Relaxed structures: Fm-3m Au(100) on P-421m BaTe3(001)

8 cells of Au(100) on 1 of BaTe3(001), with [010] along [100]; the film is strained by −3.1% and −3.1% in the plane and +4.7% along its normal. The learned potential PET-MAD placed the film on the substrate, for up to three pairs of terminations. DFT then relaxed up to 6 Å on each side of the interface, with the rest of the substrate held and the rest of the film rigid, and the same atoms of each slab alone.

The interface (Au48Ba10Te30), relaxed in r2SCAN+rVV10:
88
Lattice="7.9709 0 0 0 7.9709 0 0 0 48" pbc="T T F"
Te 6.367 2.402 6.761
Te 1.576 5.581 6.762
Te 7.957 3.99 8.412
Ba 7.967 0.017 8.846
Ba 3.975 4.002 8.847
Te 3.991 0.011 9.617
Te 2.314 1.675 11.11
Te 5.655 6.306 11.109
Te 6.323 2.346 11.153
Te 1.638 5.632 11.152
Te 0 3.985 12.776
Ba 0 0 13.314
Ba 3.985 3.985 13.314
Te 3.985 0 13.851
Te 2.385 1.601 15.511
Te 6.37 2.385 15.543
Te 1.601 5.586 15.543
Te 5.586 6.37 15.511
Te 0 3.985 17.203
Ba 0 0 17.74
Ba 3.985 3.985 17.74
Te 3.985 0 18.277
Te 2.385 1.601 19.937
Te 5.586 6.37 19.937
Te 6.37 2.385 19.969
Te 1.601 5.586 19.969
Te 0 3.985 21.629
Ba 0 0 22.166
Ba 3.985 3.985 22.166
Te 3.985 0 22.704
Te 2.375 1.592 24.335
Te 1.742 5.638 24.346
Te 6.31 2.231 24.375
Te 5.649 6.287 24.414
Te 0.092 3.9 25.817
Ba 3.969 3.924 26.679
Ba 0.01 7.909 26.687
Te 4.455 7.46 26.779
Te 2.677 1.239 28.503
Te 6.794 5.047 28.597
Au 0.721 1.1 30.505
Au 4.765 1.118 30.483
Au 6.747 3.05 30.487
Au 2.786 3.171 30.512
Au 0.835 5.115 30.481
Au 4.713 5.144 30.488
Au 2.764 7.095 30.477
Au 6.721 7.144 30.487
Au 6.739 1.131 32.586
Au 2.756 5.119 32.586
Au 2.758 1.127 32.721
Au 0.771 3.116 32.696
Au 4.76 3.124 32.689
Au 6.751 5.105 32.717
Au 0.761 7.096 32.687
Au 4.747 7.11 32.701
Au 0.757 1.122 34.867
Au 4.758 1.125 34.874
Au 2.76 3.126 34.869
Au 6.745 3.109 34.874
Au 0.773 5.109 34.874
Au 4.742 5.11 34.864
Au 2.757 7.095 34.872
Au 6.745 7.112 34.864
Au 2.758 1.123 37.052
Au 6.744 1.123 37.052
Au 0.765 3.116 37.052
Au 4.751 3.116 37.052
Au 2.758 5.109 37.052
Au 6.744 5.109 37.052
Au 0.765 7.101 37.052
Au 4.751 7.101 37.052
Au 0.761 1.118 39.219
Au 4.747 1.118 39.219
Au 2.754 3.11 39.219
Au 6.739 3.11 39.219
Au 0.761 5.103 39.219
Au 4.747 5.103 39.219
Au 2.754 7.096 39.219
Au 6.739 7.096 39.219
Au 2.755 1.118 41.383
Au 6.74 1.118 41.383
Au 0.762 3.111 41.383
Au 4.748 3.111 41.383
Au 2.755 5.103 41.383
Au 6.74 5.103 41.383
Au 0.762 7.096 41.383
Au 4.748 7.096 41.383

The strained slab of Fm-3m Au(100) alone (Au48), relaxed in r2SCAN+rVV10:
48
Lattice="7.9709 0 0 0 7.9709 0 0 0 24" pbc="T T F"
Au 0.77 1.118 6.612
Au 4.755 1.117 6.612
Au 2.763 3.11 6.612
Au 6.748 3.11 6.613
Au 0.77 5.103 6.612
Au 4.756 5.103 6.612
Au 2.763 7.096 6.612
Au 6.748 7.096 6.612
Au 2.761 1.118 8.745
Au 6.747 1.118 8.743
Au 0.769 3.111 8.744
Au 4.755 3.111 8.744
Au 2.762 5.103 8.743
Au 6.747 5.104 8.745
Au 0.769 7.096 8.744
Au 4.754 7.096 8.745
Au 0.768 1.118 10.918
Au 4.754 1.118 10.918
Au 2.761 3.111 10.918
Au 6.747 3.11 10.918
Au 0.769 5.103 10.918
Au 4.754 5.103 10.918
Au 2.761 7.096 10.918
Au 6.747 7.096 10.918
Au 2.761 1.117 13.071
Au 6.747 1.117 13.071
Au 0.769 3.11 13.071
Au 4.754 3.11 13.071
Au 2.761 5.103 13.071
Au 6.747 5.103 13.071
Au 0.769 7.096 13.071
Au 4.754 7.096 13.071
Au 0.764 1.112 15.238
Au 4.75 1.112 15.238
Au 2.757 3.104 15.238
Au 6.742 3.104 15.238
Au 0.764 5.097 15.238
Au 4.75 5.097 15.238
Au 2.757 7.09 15.238
Au 6.742 7.09 15.238
Au 2.758 1.112 17.401
Au 6.743 1.112 17.401
Au 0.765 3.105 17.401
Au 4.751 3.105 17.401
Au 2.758 5.098 17.401
Au 6.743 5.098 17.401
Au 0.765 7.09 17.401
Au 4.751 7.09 17.401
